Relaxed point defects in SrCaSb (I4/mmm)

Each is one defect in a periodic cell, named by the atoms that it adds and removes. Nearby atoms may have rearranged, and its site needn't be the most stable one. Unless it was free, the lattice is the bulk crystal's, which may come from another functional.

One interstitial F atom (Ca4FSb4Sr4, net moment 0.4 μB), relaxed in r2SCAN+rVV10 with the lattice free:
13
Lattice="4.8188 4.8188 0 -2.4084 2.4084 -8.645 -9.6334 9.6334 -17.2899" pbc="T T T"
Sr -7.315 11.941 -20.508
Sb -4.906 14.35 -19.728
Ca -7.313 9.557 -17.489
Ca -4.931 11.938 -17.489
Sb -4.907 9.532 -15.255
Sr -2.498 11.942 -14.425
Sr -0.089 9.533 -11.908
Sb -2.499 7.124 -11.079
Ca -2.475 4.719 -8.844
Ca -0.093 7.1 -8.844
F -0.089 9.533 -8.844
Sb 2.319 7.125 -6.606
Sr -0.09 4.716 -5.825
